Relaxed surfaces of AgInSnSe4 (I-4)

Miller indices refer to the conventional cell with roughly a = 5.9 Å, c = 11.2 Å. A slab's termination, or an adsorbate's site, needn't be the most stable one. Unless it was free, the lattice is the bulk crystal's, which may come from another functional.

A (101) slab (3 Ag, 3 In, 12 Se and 3 Sn atoms), relaxed in r2SCAN+rVV10 with the first 9 atoms held:
21
Lattice="5.8657 0 0 -2.9329 6.3706 0 0 0 29.5243" pbc="T T F"
Ag 2.933 3.67 11.91
Se 1.279 1.662 12.407
In 0 6.18 13.212
Se -1.567 4.288 14.094
Sn 0 2.32 14.514
Se 4.587 0.219 15.19
Se 1.567 3.11 16.364
Ag 2.933 0.97 17.117
Se -1.654 5.332 17.614
Se 1.543 4.433 7.395
Se 1.309 0.46 8.447
In 2.597 2.606 8.802
Sn -0.02 5.082 9.288
Se -1.1 2.869 10.087
Se 1.553 5.837 11.137
In -0.01 3.485 18.46
Se 4.301 1.566 19.255
Sn 3.024 6.04 19.808
Se 1.737 3.843 20.372
Ag 0.017 5.308 21.378
Se 1.117 0.451 21.914

A (110) slab (8 Ag, 8 In, 32 Se and 8 Sn atoms), relaxed in r2SCAN+rVV10:
56
Lattice="8.2954 0 0 0 11.3106 0 0 0 31.1136" pbc="T T F"
Se 3.133 4.322 7.182
Se 6.96 3.167 7.805
In 1.191 3.304 8.427
Se 6.009 7.164 8.643
Sn 0.072 10.695 8.872
Sn 4.051 5.757 9.118
Se 6.379 1.385 9.291
Se 1.94 7.244 9.273
Ag 7.926 5.88 9.678
Ag 4.025 0.503 9.755
Se 1.638 1.277 9.9
Se 3.937 4.153 11.175
Se 7.989 9.694 11.297
In 6.2 2.945 11.49
Se 0.22 4.138 11.532
In 1.999 8.569 11.486
Se 4.333 9.83 11.452
Se 6.267 7.173 13.241
Ag 0.025 0.008 13.31
Se 2.144 1.604 13.344
Ag 4.121 5.585 13.386
Sn 4.161 0.056 13.502
Sn 0.043 5.734 13.561
Se 6.187 1.597 13.706
Se 2.072 7.251 13.752
In 6.205 8.498 15.484
Se 3.949 9.799 15.494
In 2.091 2.842 15.63
Se 4.346 4.144 15.619
Se 8.131 4.166 15.555
Se 0.165 9.821 15.559
Se 6.223 1.596 17.362
Se 2.108 7.252 17.407
Sn 8.253 0.079 17.553
Sn 4.134 5.711 17.612
Ag 4.174 11.24 17.728
Ag 8.271 5.663 17.803
Se 6.152 7.26 17.77
Se 2.029 1.518 17.872
In 6.296 2.913 19.628
In 2.095 8.6 19.624
Se 8.076 9.793 19.582
Se 3.963 4.175 19.662
Se 0.307 4.039 19.817
Se 4.358 9.808 19.938
Se 6.658 6.932 21.214
Ag 0.369 0.224 21.436
Ag 4.27 6.158 21.358
Se 6.356 1.589 21.841
Se 1.916 7.041 21.823
Sn 4.245 0.102 21.996
Sn 8.224 5.04 22.241
Se 2.286 1.509 22.471
In 7.104 8.959 22.686
Se 1.336 8.822 23.308
Se 5.162 9.978 23.931

A (121) slab (5 Ag, 5 In, 20 Se and 5 Sn atoms), relaxed in r2SCAN+rVV10 with the first 12 atoms held:
35
Lattice="7.0133 0 0 0.3456 10.8572 0 0 0 26.8952" pbc="T T F"
Se 4.896 6.988 11.949
Sn 2.453 6.26 12.029
Se 3.428 0.31 12.311
In 1.399 10.143 12.668
Se 2.516 3.833 12.811
Ag 7.013 3.169 13.307
Se 1.08 7.726 13.601
Se 7.003 0.807 14.504
Sn 4.56 0.078 14.584
Se 5.881 4.986 14.866
In 3.507 3.961 15.223
Se 4.969 8.509 15.367
Se 5.976 1.237 7.147
Se 4.816 6.567 7.795
In 4.094 0.087 8.421
Se 3.505 8.472 8.538
Ag 3.116 4.732 8.633
Se 2.586 2.202 8.93
Sn 0.162 1.572 9.368
Se 1.298 6.316 9.715
In 5.871 5.518 10.07
Se 0.449 10.007 10.212
Ag 4.81 9.349 10.736
Se 5.732 3.034 10.898
Ag 2.444 7.879 15.977
Se 3.068 1.526 16.063
Se 2.401 5.459 17.013
Sn 6.954 4.635 17.21
Se 1.412 9.767 17.483
In 6.137 8.636 17.751
Ag 4.925 1.275 17.898
Se 0.185 2.342 18.079
Se 5.862 6.296 18.788
Sn 2.756 8.268 19.172
Se 4.72 10.035 19.393

A (114) slab (5 Ag, 5 In, 20 Se and 5 Sn atoms), relaxed in r2SCAN+rVV10 with the first 14 atoms held:
35
Lattice="8.2954 0 0 4.1477 10.0397 0 0 0 24.9137" pbc="T T F"
Se 6.16 5.665 10.474
In 6.222 3.065 10.705
Se 10.431 5.328 10.704
Sn 4.148 6.371 11.873
Ag 8.295 6.371 11.873
Se 3.944 8.909 12.023
Se 8.499 9.011 11.954
Se 2.012 2.238 12.811
Se 6.283 1.901 13.04
In 6.222 9.678 13.041
Ag 4.148 2.944 14.209
Sn 8.295 2.944 14.209
Se 4.352 5.584 14.29
Se 8.091 5.482 14.359
Se 9.972 4.87 6.379
Sn 7.481 3.938 7.074
Se 7.513 6.839 7.319
Ag 2.911 3.417 7.961
Se 10.378 9.078 8.133
Se 6.224 8.588 8.346
In 9.911 6.532 8.448
Se 8.364 2.68 9.287
Sn 8.277 9.651 9.511
Ag 8.033 0.114 9.76
Se 3.91 2.143 9.813
Se 9.942 8.827 15.014
In 10.386 6.315 15.433
Se 6.081 8.576 15.35
Ag 12.178 9.83 15.84
Se 3.5 1.807 16.563
Se 8.01 2.285 16.681
In 5.562 3.218 16.833
Sn 8.14 9.23 16.957
Se 5.011 5.562 17.695
Se 2.666 5.39 17.779
